Relaxed structures from a DFT study of a Si vacancy near the interface of pseudomorphic Si0.75Ge0.25 on Si(001)

They can include metastable forms and reference structures, such as a clean host or a free molecule. Learned potentials proposed many of the starting structures, and made any amorphous part.

A periodic cell (Ge30Si209, charge +2), relaxed in r2SCAN:
239
Lattice="12.174 0 0 0 12.174 0 0 0 32.9198" pbc="T T T"
Si 7.916 0.601 0.69
Si 11.567 1.855 0.694
Si 3.04 3.034 0.713
Si 6.681 4.287 0.692
Ge 10.343 5.476 0.716
Si 1.83 6.686 0.711
Si 5.469 7.925 0.708
Ge 9.122 9.136 0.717
Ge 0.63 10.312 0.694
Si 4.271 11.568 0.717
Ge 0.013 0.028 2.091
Si 3.66 1.218 2.084
Ge 7.309 2.445 2.086
Si 10.969 3.634 2.107
Si 2.408 4.852 2.065
Si 6.105 6.109 2.059
Si 9.75 7.31 2.122
Si 1.231 8.482 2.11
Si 4.857 9.74 2.089
Si 8.473 10.98 2.09
Ge 4.25 5.497 3.443
Si 7.911 6.71 3.441
Si 1.864 0.611 3.471
Si 5.47 1.798 3.465
Si 9.164 3.03 3.479
Si 0.604 4.276 3.462
Si 11.581 7.895 3.478
Si 3.041 9.137 3.469
Si 6.672 10.353 3.463
Ge 10.308 11.568 3.499
Si 6.087 0.002 4.843
Si 3.612 7.32 4.845
Si 7.295 8.517 4.795
Si 10.973 9.71 4.832
Si 2.465 10.974 4.829
Si 9.72 1.244 4.895
Ge 1.209 2.436 4.871
Ge 4.869 3.627 4.88
Ge 8.532 4.878 4.856
Si 0.004 6.078 4.859
Si 7.888 0.639 6.226
Si 1.823 6.682 6.228
Ge 5.481 7.884 6.209
Ge 9.136 9.08 6.207
Ge 0.619 10.367 6.227
Si 4.261 11.613 6.205
Si 11.535 1.825 6.272
Si 3.031 3.049 6.286
Si 6.707 4.252 6.265
Si 10.383 5.464 6.254
Si 12.172 0.027 7.645
Si 3.655 1.224 7.623
Si 7.303 2.438 7.623
Si 10.958 3.65 7.642
Si 2.428 4.877 7.627
Si 6.08 6.052 7.628
Si 9.722 7.248 7.622
Si 1.208 8.498 7.587
Ge 4.881 9.784 7.605
Ge 8.537 10.975 7.617
Si 1.833 0.628 8.992
Si 5.476 1.852 8.983
Si 9.125 3.03 8.999
Si 0.614 4.263 9.005
Si 4.262 5.443 8.992
Si 7.904 6.647 8.978
Ge 11.555 7.913 9.005
Ge 3.006 9.14 9.005
Si 6.711 10.354 9.005
Si 10.375 11.573 9.026
Ge 6.117 0.028 10.381
Si 9.73 1.212 10.37
Si 1.254 2.451 10.365
Si 4.866 3.643 10.387
Si 8.483 4.841 10.36
Si 0.025 6.073 10.387
Ge 3.657 7.264 10.413
Ge 7.312 8.501 10.378
Si 10.951 9.759 10.412
Si 2.377 10.984 10.376
Ge 11.59 1.794 11.745
Ge 10.319 5.506 11.736
Si 7.952 0.629 11.792
Si 3.048 3.05 11.766
Si 6.684 4.254 11.76
Si 1.806 6.665 11.798
Si 5.498 7.871 11.795
Si 9.135 9.157 11.778
Si 0.607 10.339 11.769
Ge 4.221 11.577 11.763
Si 7.322 2.454 13.138
Si 9.693 7.332 13.141
Si 1.238 8.521 13.125
Si 3.618 1.236 13.155
Ge 10.954 3.655 13.179
Si 2.443 4.856 13.162
Si 6.087 6.061 13.164
Ge 4.878 9.71 13.18
Si 8.527 10.968 13.153
Si 0.01 12.134 13.163
Si 1.828 0.571 14.518
Ge 5.484 1.825 14.537
Si 9.099 3.075 14.548
Si 0.638 4.246 14.534
Si 4.255 5.475 14.537
Si 7.902 6.697 14.527
Ge 11.55 7.943 14.504
Si 3.02 9.103 14.549
Si 6.728 10.355 14.548
Si 10.354 11.55 14.513
Ge 9.72 1.21 15.913
Ge 1.226 2.401 15.936
Si 4.87 3.677 15.925
Si 8.51 4.894 15.921
Ge 0.012 6.075 15.929
Si 3.646 7.3 15.918
Si 7.303 8.518 15.897
Si 10.944 9.767 15.921
Si 2.437 10.941 15.896
Si 6.094 12.14 15.936
Si 7.9 0.589 17.318
Si 11.54 1.813 17.33
Si 3.072 3.055 17.302
Si 6.697 4.267 17.282
Si 10.337 5.467 17.302
Si 1.841 6.701 17.317
Si 5.48 7.914 17.265
Si 9.124 9.123 17.265
Si 0.608 10.357 17.264
Si 4.251 11.555 17.272
Si 3.664 1.216 18.64
Si 7.298 2.429 18.649
Si 6.081 6.09 18.637
Si 4.863 9.734 18.631
Si 10.947 3.651 18.672
Si 2.441 4.878 18.664
Si 9.726 7.324 18.66
Si 1.2 8.561 18.667
Si 8.531 10.909 18.678
Si 0.008 12.137 18.682
Si 1.831 0.634 20.004
Si 5.476 1.824 20.012
Si 9.127 3.013 20.009
Si 0.602 4.289 20.004
Si 4.269 5.483 20.014
Si 7.909 6.675 20.001
Si 11.544 7.937 20.009
Si 3.045 9.14 20.006
Si 6.68 10.338 20.006
Si 10.36 11.515 20.036
Si 7.342 8.522 21.347
Si 9.743 1.17 21.389
Si 1.21 2.458 21.372
Si 4.87 3.654 21.369
Si 8.525 4.85 21.371
Si 12.168 6.134 21.384
Si 3.67 7.319 21.363
Si 2.393 10.961 21.351
Si 6.069 12.164 21.364
Si 7.893 0.605 22.731
Si 11.562 1.837 22.728
Si 3.041 3.054 22.727
Si 6.697 4.258 22.73
Si 10.35 5.473 22.724
Si 1.844 6.707 22.728
Si 5.502 7.92 22.735
Si 9.158 9.136 22.711
Si 0.574 10.362 22.717
Si 4.236 11.566 22.734
Si 12.145 0.001 24.075
Si 3.642 1.224 24.083
Si 7.302 2.436 24.091
Si 10.957 3.657 24.095
Si 2.438 4.877 24.089
Si 6.097 6.09 24.084
Si 9.777 7.317 24.064
Si 1.186 8.53 24.061
Si 4.87 9.744 24.077
Si 8.555 10.964 24.066
Si 1.827 0.604 25.441
Si 5.476 1.827 25.445
Si 9.13 3.044 25.449
Si 0.611 4.268 25.449
Si 4.264 5.484 25.446
Si 7.918 6.715 25.435
Si 3.036 9.149 25.433
Si 6.704 10.338 25.435
Si 11.57 7.917 25.461
Si 10.347 11.573 25.465
Si 6.095 0.002 26.797
Si 9.737 1.228 26.821
Si 1.209 2.437 26.804
Si 4.87 3.655 26.804
Si 8.531 4.879 26.799
Si 0.003 6.088 26.817
Si 3.643 7.311 26.793
Si 7.313 8.527 26.805
Si 10.958 9.744 26.817
Si 2.43 10.961 26.805
Si 7.91 0.612 28.172
Si 11.568 1.833 28.177
Si 3.046 3.043 28.162
Si 6.696 4.269 28.16
Si 10.347 5.48 28.172
Si 1.829 6.703 28.17
Si 5.473 7.919 28.156
Si 9.132 9.137 28.177
Si 0.612 10.351 28.175
Si 4.267 11.565 28.163
Si 0.007 0.005 29.533
Si 3.656 1.223 29.527
Si 7.301 2.441 29.529
Si 10.957 3.658 29.54
Si 2.436 4.873 29.524
Si 6.077 6.09 29.521
Si 9.734 7.304 29.53
Si 1.223 8.527 29.534
Si 4.873 9.739 29.522
Si 8.52 10.964 29.537
Si 1.833 0.611 30.894
Si 5.478 1.833 30.898
Si 9.126 3.043 30.894
Si 0.617 4.268 30.893
Si 4.256 5.48 30.894
Si 7.9 6.7 30.884
Si 11.565 7.91 30.883
Si 3.055 9.128 30.892
Si 6.692 10.352 30.891
Si 10.353 11.576 30.89
Si 8.494 4.869 32.239
Si 0.019 6.099 32.249
Si 7.275 8.517 32.246
Si 10.954 9.738 32.226
Si 2.474 10.963 32.244
Si 6.087 0.002 32.259
Si 9.743 1.221 32.262
Si 1.223 2.44 32.255
Si 4.857 3.656 32.263
Si 3.649 7.305 32.266

A periodic cell (Ge30Si209, charge +2), relaxed in r2SCAN:
239
Lattice="12.174 0 0 0 12.174 0 0 0 32.9198" pbc="T T T"
Si 7.917 0.593 0.686
Si 11.566 1.847 0.69
Si 3.041 3.026 0.709
Si 6.683 4.28 0.688
Ge 10.347 5.468 0.712
Si 1.832 6.678 0.706
Si 5.473 7.919 0.701
Ge 9.124 9.129 0.711
Ge 0.631 10.304 0.689
Si 4.271 11.559 0.712
Ge 0.014 0.02 2.086
Si 3.661 1.209 2.079
Ge 7.312 2.437 2.082
Si 10.971 3.627 2.104
Si 2.409 4.845 2.06
Si 6.108 6.103 2.053
Si 9.753 7.303 2.117
Si 1.232 8.474 2.105
Si 4.859 9.731 2.084
Si 8.475 10.972 2.086
Ge 4.252 5.49 3.437
Si 7.914 6.702 3.436
Si 1.865 0.603 3.466
Si 5.472 1.791 3.459
Si 9.165 3.022 3.475
Si 0.606 4.268 3.458
Si 11.583 7.887 3.474
Si 3.043 9.128 3.463
Si 6.673 10.345 3.459
Ge 10.309 11.56 3.494
Si 3.614 7.312 4.84
Si 7.297 8.509 4.79
Si 10.975 9.703 4.828
Si 2.468 10.966 4.823
Si 6.09 12.17 4.837
Si 9.723 1.236 4.891
Ge 1.211 2.428 4.867
Ge 4.871 3.619 4.874
Ge 8.533 4.87 4.852
Si 0.006 6.07 4.855
Si 7.89 0.632 6.221
Si 10.384 5.456 6.249
Si 1.825 6.675 6.224
Ge 5.482 7.875 6.204
Ge 9.138 9.072 6.201
Ge 0.622 10.36 6.221
Si 4.264 11.607 6.199
Si 11.538 1.817 6.269
Si 3.033 3.041 6.281
Si 6.709 4.244 6.26
Si 0.003 0.019 7.641
Si 3.658 1.217 7.618
Si 7.305 2.431 7.619
Si 10.958 3.642 7.637
Si 2.43 4.868 7.622
Si 6.08 6.043 7.624
Si 9.723 7.241 7.616
Si 1.211 8.491 7.581
Ge 4.886 9.779 7.597
Ge 8.541 10.968 7.611
Si 1.838 0.62 8.99
Si 5.479 1.846 8.98
Si 9.126 3.022 8.996
Si 0.615 4.256 8.999
Si 4.263 5.434 8.989
Si 7.905 6.64 8.972
Ge 11.557 7.906 8.998
Ge 3.011 9.136 8.995
Si 6.714 10.347 9
Si 10.378 11.566 9.02
Ge 6.121 0.021 10.378
Si 9.732 1.203 10.366
Si 1.254 2.443 10.358
Si 4.866 3.633 10.385
Si 8.484 4.836 10.354
Si 0.026 6.067 10.379
Ge 3.66 7.261 10.402
Ge 7.316 8.495 10.372
Si 10.955 9.752 10.405
Si 2.384 10.975 10.373
Ge 11.592 1.786 11.741
Ge 10.322 5.499 11.728
Si 7.953 0.622 11.79
Si 3.046 3.038 11.762
Si 6.687 4.249 11.756
Si 1.813 6.662 11.785
Si 5.5 7.863 11.791
Si 9.138 9.151 11.772
Si 0.61 10.332 11.763
Ge 4.227 11.568 11.764
Si 7.324 2.451 13.132
Si 2.45 4.854 13.145
Si 9.7 7.328 13.131
Si 1.24 8.513 13.114
Si 8.528 10.96 13.149
Si 3.611 1.221 13.155
Ge 10.957 3.65 13.167
Si 6.09 6.058 13.161
Ge 4.889 9.698 13.184
Si 0.01 12.124 13.157
Si 1.819 0.554 14.526
Ge 5.478 1.821 14.524
Si 9.105 3.071 14.541
Si 0.651 4.24 14.509
Si 4.257 5.469 14.534
Si 7.913 6.696 14.526
Ge 11.556 7.935 14.5
Si 3.016 9.094 14.549
Si 10.35 11.551 14.509
Si 6.74 10.347 14.56
Ge 9.717 1.211 15.904
Ge 1.233 2.408 15.912
Si 4.877 3.673 15.917
Si 8.515 4.894 15.912
Ge 0.022 6.059 15.906
Si 3.652 7.297 15.913
Si 7.32 8.502 15.912
Si 10.94 9.76 15.906
Si 2.431 10.914 15.911
Si 6.082 12.143 15.92
Si 7.878 0.587 17.296
Si 11.558 1.819 17.299
Si 3.081 3.043 17.29
Si 6.709 4.266 17.277
Si 10.358 5.466 17.305
Si 1.832 6.688 17.323
Si 5.483 7.909 17.272
Si 9.159 9.12 17.3
Si 0.571 10.337 17.294
Si 4.243 11.547 17.272
Si 3.662 1.209 18.638
Si 7.3 2.429 18.639
Si 6.115 6.092 18.63
Si 4.844 9.724 18.627
Si 8.497 10.934 18.644
Si 12.171 12.172 18.648
Si 10.951 3.638 18.651
Si 2.467 4.864 18.652
Si 9.78 7.295 18.654
Si 1.2 8.52 18.651
Si 1.824 0.627 19.994
Si 5.481 1.819 20.005
Si 9.132 3.012 20.002
Si 0.604 4.302 19.981
Si 4.291 5.485 20.012
Si 7.958 6.694 20.016
Si 3.006 9.128 20.024
Si 6.672 10.326 20.009
Si 10.351 11.509 19.985
Si 12.161 6.118 21.347
Si 9.743 1.181 21.367
Si 1.214 2.458 21.365
Si 4.876 3.648 21.363
Si 8.518 4.843 21.361
Si 3.663 7.306 21.364
Si 7.3 8.509 21.365
Si 10.978 9.704 21.358
Si 2.441 10.979 21.366
Si 6.089 12.165 21.361
Si 7.917 0.589 22.72
Si 11.566 1.822 22.707
Si 3.044 3.052 22.716
Si 6.695 4.25 22.728
Si 10.336 5.503 22.696
Si 1.814 6.731 22.699
Si 5.481 7.908 22.734
Si 9.147 9.092 22.702
Si 0.624 10.323 22.704
Si 4.268 11.568 22.727
Si 3.652 1.22 24.08
Si 7.309 2.424 24.081
Si 10.97 3.655 24.067
Si 2.417 4.871 24.068
Si 6.088 6.08 24.085
Si 9.737 7.295 24.098
Si 1.222 8.525 24.099
Si 4.873 9.738 24.084
Si 8.541 10.947 24.075
Si 12.165 12.167 24.072
Si 1.829 0.599 25.431
Si 5.48 1.822 25.439
Si 9.133 3.047 25.43
Si 0.607 4.266 25.439
Si 4.252 5.484 25.432
Si 11.567 7.909 25.449
Si 6.707 10.333 25.436
Si 10.354 11.556 25.442
Si 7.909 6.686 25.452
Si 3.054 9.131 25.451
Si 9.747 1.22 26.798
Si 1.214 2.429 26.795
Si 4.863 3.648 26.793
Si 8.521 4.86 26.807
Si 12.173 6.084 26.812
Si 3.653 7.301 26.805
Si 7.308 8.516 26.808
Si 10.961 9.735 26.812
Si 2.438 10.957 26.805
Si 6.094 12.169 26.796
Si 7.915 0.608 28.157
Si 11.57 1.825 28.165
Si 3.046 3.036 28.157
Si 6.688 4.254 28.161
Si 10.346 5.469 28.168
Si 1.829 6.692 28.166
Si 5.481 7.905 28.163
Si 9.133 9.128 28.169
Si 0.616 10.345 28.166
Si 4.268 11.561 28.163
Si 3.656 1.216 29.526
Si 7.297 2.428 29.525
Si 10.957 3.648 29.534
Si 2.437 4.864 29.522
Si 6.081 6.079 29.525
Si 9.735 7.297 29.524
Si 1.224 8.519 29.528
Si 4.874 9.731 29.52
Si 8.525 10.959 29.526
Si 0.008 12.171 29.525
Si 1.832 0.604 30.889
Si 5.477 1.822 30.897
Si 9.125 3.034 30.887
Si 0.618 4.257 30.888
Si 4.258 5.471 30.893
Si 7.905 6.69 30.881
Si 11.566 7.903 30.876
Si 3.056 9.12 30.887
Si 6.695 10.347 30.883
Si 10.355 11.569 30.882
Si 8.498 4.861 32.236
Si 0.021 6.091 32.243
Si 7.278 8.512 32.238
Si 10.955 9.731 32.219
Si 2.474 10.955 32.238
Si 9.743 1.213 32.256
Si 1.223 2.431 32.252
Si 4.859 3.648 32.261
Si 3.651 7.297 32.262
Si 6.087 12.166 32.256

A periodic cell (Ge30Si209, charge -2), relaxed in r2SCAN:
239
Lattice="12.174 0 0 0 12.174 0 0 0 32.9198" pbc="T T T"
Si 7.891 0.591 0.674
Si 11.543 1.85 0.683
Si 3.017 3.027 0.701
Si 6.658 4.279 0.674
Ge 10.319 5.472 0.696
Si 1.808 6.681 0.696
Si 5.444 7.916 0.688
Ge 9.095 9.129 0.696
Ge 0.607 10.305 0.679
Si 4.247 11.559 0.705
Si 6.092 6.104 2.045
Ge 0.002 0.025 2.081
Si 3.648 1.214 2.075
Ge 7.298 2.44 2.074
Si 10.954 3.634 2.096
Si 2.393 4.85 2.055
Si 9.736 7.308 2.109
Si 1.218 8.479 2.101
Si 4.843 9.732 2.078
Si 8.459 10.974 2.079
Ge 4.239 5.497 3.436
Si 7.901 6.709 3.433
Si 1.855 0.611 3.467
Si 5.461 1.798 3.459
Si 9.153 3.029 3.473
Si 0.591 4.277 3.457
Si 11.569 7.895 3.472
Si 3.03 9.136 3.465
Si 6.66 10.35 3.458
Ge 10.296 11.568 3.493
Si 6.088 0.005 4.841
Si 3.612 7.323 4.845
Si 7.294 8.518 4.793
Si 10.972 9.713 4.831
Si 2.466 10.978 4.829
Si 9.721 1.247 4.895
Ge 1.21 2.44 4.872
Ge 4.869 3.63 4.879
Ge 8.532 4.881 4.855
Si 0.003 6.082 4.859
Si 7.89 0.645 6.229
Si 1.825 6.688 6.233
Ge 5.482 7.891 6.214
Ge 9.136 9.085 6.209
Ge 0.622 10.372 6.231
Si 4.264 11.621 6.21
Si 11.538 1.83 6.278
Si 3.033 3.055 6.292
Si 6.709 4.258 6.27
Si 10.384 5.469 6.259
Si 3.669 1.234 7.633
Si 7.315 2.447 7.633
Si 2.441 4.886 7.637
Si 6.091 6.061 7.637
Si 9.733 7.257 7.63
Si 1.221 8.508 7.597
Ge 4.895 9.796 7.614
Ge 8.55 10.984 7.625
Si 0.013 0.036 7.656
Si 10.971 3.658 7.651
Si 1.85 0.639 9.009
Si 5.492 1.865 9
Si 9.14 3.04 9.013
Si 0.63 4.273 9.021
Si 4.276 5.457 9.008
Si 7.918 6.66 8.991
Ge 11.569 7.924 9.018
Ge 3.022 9.155 9.019
Si 6.726 10.37 9.02
Si 10.39 11.584 9.039
Ge 6.143 0.044 10.404
Si 9.755 1.224 10.39
Si 1.278 2.463 10.386
Si 4.89 3.66 10.406
Si 8.509 4.857 10.374
Si 0.046 6.087 10.404
Ge 3.685 7.284 10.432
Ge 7.338 8.518 10.396
Si 10.977 9.774 10.43
Si 2.406 11 10.4
Si 7.98 0.649 11.821
Ge 11.614 1.808 11.773
Si 3.075 3.064 11.791
Si 6.715 4.274 11.78
Ge 10.344 5.521 11.76
Si 1.832 6.689 11.813
Si 5.528 7.892 11.822
Si 9.163 9.174 11.802
Si 0.634 10.355 11.793
Ge 4.253 11.591 11.797
Si 3.658 1.255 13.191
Si 7.359 2.482 13.167
Ge 10.984 3.674 13.205
Si 2.478 4.884 13.173
Si 6.137 6.085 13.189
Si 9.733 7.355 13.169
Si 1.27 8.54 13.154
Ge 4.922 9.729 13.224
Si 8.565 10.987 13.183
Si 0.045 12.148 13.193
Si 0.676 4.276 14.547
Si 4.301 5.498 14.546
Ge 11.586 7.967 14.545
Si 1.867 0.586 14.552
Ge 5.532 1.838 14.581
Si 9.129 3.11 14.589
Si 7.95 6.728 14.57
Si 3.054 9.121 14.584
Si 6.781 10.372 14.598
Si 10.389 11.57 14.552
Ge 9.749 1.24 15.938
Ge 1.263 2.438 15.941
Si 4.914 3.709 15.948
Si 3.702 7.309 15.935
Si 2.471 10.955 15.943
Si 8.573 4.94 15.976
Ge 0.052 6.089 15.959
Si 7.382 8.548 15.966
Si 10.99 9.792 15.969
Si 6.161 12.159 15.992
Si 11.585 1.848 17.329
Si 3.115 3.071 17.317
Si 6.739 4.304 17.312
Si 1.9 6.716 17.325
Si 5.532 7.935 17.293
Si 0.648 10.375 17.327
Si 4.305 11.563 17.307
Si 7.973 0.578 17.398
Si 10.384 5.551 17.389
Si 9.2 9.162 17.367
Si 0.009 0.031 18.683
Si 3.689 1.227 18.658
Si 7.329 2.456 18.666
Si 10.975 3.674 18.677
Si 2.478 4.883 18.68
Si 6.149 6.131 18.685
Si 1.267 8.527 18.677
Si 4.941 9.748 18.677
Si 9.885 7.417 18.803
Si 8.686 10.962 18.811
Si 1.859 0.598 20.002
Si 5.501 1.83 20.022
Si 9.139 3.065 20.028
Si 0.633 4.264 20.025
Si 4.304 5.508 20.033
Si 3.087 9.168 20.01
Si 6.771 10.354 20.049
Si 7.985 6.763 20.052
Si 11.718 8.122 20.242
Si 10.57 11.489 20.25
Si 9.723 1.218 21.357
Si 1.197 2.412 21.365
Si 4.871 3.655 21.376
Si 8.54 4.896 21.382
Si 0.042 6.106 21.359
Si 3.688 7.338 21.383
Si 7.475 8.591 21.45
Si 2.149 10.862 21.352
Si 6.02 12.148 21.381
Si 11.868 10.051 22.052
Si 7.879 0.582 22.722
Si 11.525 1.819 22.739
Si 3.023 3.029 22.716
Si 6.698 4.266 22.729
Si 10.37 5.512 22.731
Si 1.841 6.702 22.745
Si 5.548 7.945 22.722
Si 9.422 9.238 22.748
Si 4.09 11.505 22.654
Si 0.993 8.602 23.855
Si 12.022 11.976 23.852
Si 3.58 1.165 24.045
Si 7.272 2.415 24.073
Si 10.933 3.661 24.076
Si 2.418 4.854 24.076
Si 6.066 6.09 24.082
Si 9.712 7.326 24.094
Si 4.789 9.736 24.052
Si 8.481 10.93 24.094
Si 1.681 0.507 25.292
Si 2.874 9.127 25.293
Si 5.418 1.798 25.407
Si 9.099 3.035 25.433
Si 0.582 4.249 25.436
Si 4.23 5.47 25.43
Si 7.889 6.686 25.437
Si 11.556 7.886 25.425
Si 6.623 10.342 25.415
Si 10.305 11.578 25.422
Si 1.159 2.361 26.72
Si 3.561 7.329 26.717
Si 2.366 10.935 26.724
Si 9.704 1.211 26.8
Si 4.829 3.629 26.777
Si 8.482 4.855 26.796
Si 12.144 6.073 26.801
Si 7.254 8.519 26.778
Si 10.918 9.728 26.765
Si 6.037 12.164 26.786
Si 7.867 0.601 28.146
Si 11.535 1.818 28.148
Si 2.986 3.001 28.106
Si 6.651 4.237 28.148
Si 1.796 6.686 28.144
Si 5.404 7.909 28.102
Si 9.092 9.127 28.134
Si 0.568 10.336 28.129
Si 4.191 11.549 28.114
Si 10.313 5.46 28.153
Si 3.609 1.201 29.497
Si 7.263 2.419 29.519
Si 10.929 3.641 29.52
Si 2.402 4.843 29.483
Si 6.025 6.082 29.48
Si 9.696 7.296 29.498
Si 1.187 8.517 29.502
Si 4.825 9.729 29.482
Si 8.486 10.95 29.506
Si 12.148 12.161 29.502
Si 7.858 6.69 30.847
Si 1.795 0.599 30.875
Si 5.434 1.811 30.877
Si 9.095 3.027 30.875
Si 0.589 4.257 30.871
Si 4.219 5.459 30.865
Si 11.531 7.902 30.855
Si 3.019 9.117 30.866
Si 6.651 10.34 30.856
Si 10.32 11.565 30.864
Si 9.719 1.21 32.246
Si 1.197 2.431 32.24
Si 4.831 3.643 32.244
Si 8.466 4.864 32.213
Si 12.17 6.094 32.227
Si 3.622 7.291 32.24
Si 7.244 8.509 32.217
Si 10.928 9.73 32.204
Si 2.45 10.954 32.226
Si 6.059 12.161 32.239

A periodic cell (Ge30Si209, charge +2), relaxed in HSE06:
239
Lattice="12.174 0 0 0 12.174 0 0 0 32.9198" pbc="T T T"
Si 7.915 0.601 0.685
Si 11.566 1.856 0.69
Si 3.038 3.033 0.709
Si 6.679 4.289 0.687
Ge 10.342 5.476 0.713
Si 1.83 6.685 0.707
Si 5.468 7.926 0.705
Ge 9.12 9.136 0.714
Ge 0.631 10.309 0.691
Si 4.271 11.568 0.714
Ge 0.013 0.028 2.088
Si 3.66 1.217 2.079
Ge 7.309 2.445 2.082
Si 10.969 3.633 2.104
Si 2.406 4.851 2.059
Si 6.106 6.111 2.053
Si 9.751 7.31 2.121
Si 1.232 8.479 2.108
Si 4.856 9.74 2.085
Si 8.469 10.981 2.087
Ge 4.249 5.497 3.438
Si 7.911 6.711 3.436
Si 1.866 0.612 3.467
Si 5.469 1.797 3.461
Si 9.165 3.03 3.476
Si 0.603 4.277 3.459
Si 11.583 7.894 3.476
Si 3.04 9.137 3.466
Si 6.668 10.354 3.46
Ge 10.305 11.57 3.498
Si 6.087 0.003 4.839
Si 3.61 7.321 4.841
Si 7.295 8.517 4.788
Si 10.974 9.709 4.828
Si 2.467 10.976 4.824
Si 9.719 1.246 4.896
Ge 1.208 2.436 4.87
Ge 4.869 3.626 4.878
Ge 8.534 4.879 4.854
Si 0.005 6.077 4.857
Si 7.885 0.642 6.223
Si 1.823 6.682 6.225
Ge 5.48 7.883 6.206
Ge 9.135 9.077 6.202
Ge 0.621 10.369 6.224
Si 4.261 11.617 6.201
Si 11.533 1.826 6.273
Si 3.03 3.05 6.287
Si 6.708 4.252 6.264
Si 10.385 5.463 6.253
Si -0.001 0.03 7.645
Si 3.656 1.226 7.621
Si 7.303 2.44 7.622
Si 10.958 3.65 7.642
Si 2.429 4.878 7.626
Si 6.079 6.05 7.627
Si 9.721 7.245 7.62
Si 1.208 8.497 7.582
Ge 4.882 9.787 7.601
Ge 8.54 10.976 7.613
Si 1.834 0.631 8.99
Si 5.476 1.856 8.981
Si 9.124 3.03 8.998
Si 0.615 4.265 9.003
Si 4.262 5.442 8.991
Si 7.903 6.645 8.975
Ge 11.555 7.914 9.004
Ge 3.005 9.141 9.003
Si 6.712 10.357 9.003
Si 10.377 11.575 9.025
Ge 6.119 0.031 10.38
Si 9.73 1.213 10.368
Si 1.258 2.453 10.362
Si 4.866 3.644 10.386
Si 8.481 4.84 10.357
Si 0.027 6.073 10.386
Ge 3.658 7.263 10.412
Ge 7.314 8.5 10.376
Si 10.952 9.761 10.412
Si 2.374 10.987 10.373
Ge 11.592 1.794 11.744
Ge 10.318 5.508 11.733
Si 7.955 0.633 11.793
Si 3.048 3.053 11.766
Si 6.684 4.256 11.759
Si 1.807 6.665 11.799
Si 5.5 7.869 11.797
Si 9.135 9.161 11.778
Si 0.607 10.34 11.768
Ge 4.22 11.578 11.762
Si 7.325 2.458 13.137
Si 9.691 7.336 13.138
Si 1.241 8.522 13.122
Si 3.616 1.238 13.154
Ge 10.955 3.657 13.178
Si 2.445 4.857 13.161
Si 6.088 6.06 13.165
Ge 4.879 9.711 13.181
Si 8.528 10.971 13.152
Si 0.012 12.132 13.161
Si 1.828 0.57 14.517
Ge 5.484 1.827 14.537
Si 9.098 3.081 14.55
Si 0.641 4.245 14.534
Si 4.256 5.476 14.537
Si 7.903 6.7 14.527
Ge 11.551 7.946 14.502
Si 3.019 9.102 14.55
Si 6.732 10.358 14.549
Si 10.354 11.553 14.512
Ge 9.719 1.213 15.912
Ge 1.229 2.4 15.936
Si 4.872 3.68 15.926
Si 8.51 4.899 15.923
Ge 0.015 6.077 15.928
Si 3.648 7.301 15.917
Si 7.304 8.52 15.896
Si 10.944 9.77 15.918
Si 2.44 10.942 15.894
Si 6.095 12.14 15.937
Si 7.898 0.593 17.319
Si 11.539 1.817 17.332
Si 3.076 3.056 17.303
Si 6.697 4.269 17.282
Si 10.339 5.467 17.305
Si 1.846 6.698 17.318
Si 5.482 7.915 17.264
Si 9.125 9.126 17.261
Si 0.609 10.361 17.259
Si 4.251 11.556 17.271
Si 3.667 1.217 18.639
Si 7.296 2.432 18.65
Si 6.082 6.091 18.637
Si 4.866 9.735 18.626
Si 10.947 3.652 18.676
Si 2.445 4.877 18.667
Si 9.716 7.328 18.658
Si 1.219 8.568 18.657
Si 8.521 10.907 18.672
Si 0.019 12.14 18.678
Si 1.834 0.64 20.003
Si 5.476 1.826 20.013
Si 9.125 3.016 20.008
Si 0.605 4.287 20.003
Si 4.272 5.482 20.016
Si 7.908 6.672 20.004
Si 11.572 7.89 19.978
Si 3.055 9.137 20.007
Si 6.676 10.342 20.007
Si 10.346 11.557 20.011
Si 7.328 8.52 21.339
Si 2.409 10.965 21.338
Si 9.737 1.181 21.401
Si 1.212 2.459 21.374
Si 4.871 3.654 21.372
Si 8.523 4.849 21.374
Si 0.001 6.121 21.401
Si 3.674 7.316 21.364
Si 6.067 12.167 21.364
Si 7.886 0.609 22.735
Si 11.563 1.841 22.73
Si 3.042 3.053 22.729
Si 6.695 4.258 22.733
Si 10.347 5.468 22.728
Si 1.853 6.7 22.733
Si 5.499 7.918 22.741
Si 9.107 9.124 22.748
Si 0.627 10.369 22.747
Si 4.239 11.567 22.739
Si 12.136 0.007 24.079
Si 3.642 1.224 24.086
Si 7.299 2.439 24.096
Si 10.956 3.655 24.101
Si 2.439 4.871 24.095
Si 6.095 6.088 24.088
Si 9.779 7.307 24.074
Si 1.189 8.512 24.072
Si 4.87 9.744 24.08
Si 8.548 10.977 24.078
Si 1.828 0.6 25.442
Si 5.473 1.827 25.449
Si 4.264 5.482 25.449
Si 7.913 6.713 25.439
Si 3.039 9.149 25.438
Si 6.699 10.336 25.441
Si 9.128 3.044 25.452
Si 0.611 4.266 25.452
Si 11.569 7.915 25.469
Si 10.345 11.571 25.473
Si 6.094 0.003 26.8
Si 9.736 1.229 26.824
Si 1.208 2.433 26.804
Si 4.869 3.654 26.807
Si 8.529 4.877 26.802
Si 0.002 6.083 26.82
Si 3.641 7.308 26.795
Si 7.312 8.526 26.809
Si 10.957 9.742 26.821
Si 2.429 10.959 26.808
Si 7.908 0.611 28.174
Si 11.567 1.831 28.178
Si 3.044 3.04 28.162
Si 6.694 4.268 28.162
Si 10.345 5.478 28.174
Si 1.828 6.701 28.171
Si 5.471 7.918 28.156
Si 9.13 9.136 28.179
Si 0.611 10.35 28.176
Si 4.266 11.564 28.164
Si 0.006 0.004 29.532
Si 3.655 1.221 29.527
Si 7.3 2.44 29.529
Si 10.956 3.656 29.54
Si 2.435 4.87 29.523
Si 6.075 6.088 29.521
Si 9.732 7.303 29.53
Si 1.222 8.525 29.533
Si 4.872 9.737 29.521
Si 8.52 10.964 29.537
Si 1.833 0.61 30.892
Si 5.476 1.832 30.897
Si 9.124 3.041 30.892
Si 0.616 4.267 30.891
Si 4.254 5.479 30.893
Si 7.897 6.7 30.881
Si 11.563 7.909 30.88
Si 3.055 9.127 30.889
Si 6.69 10.352 30.889
Si 10.352 11.576 30.888
Si 8.491 4.869 32.234
Si 0.019 6.099 32.246
Si 7.272 8.517 32.242
Si 10.953 9.737 32.221
Si 2.476 10.962 32.24
Si 6.086 0.001 32.255
Si 9.743 1.221 32.259
Si 1.222 2.439 32.252
Si 4.855 3.656 32.261
Si 3.649 7.304 32.264
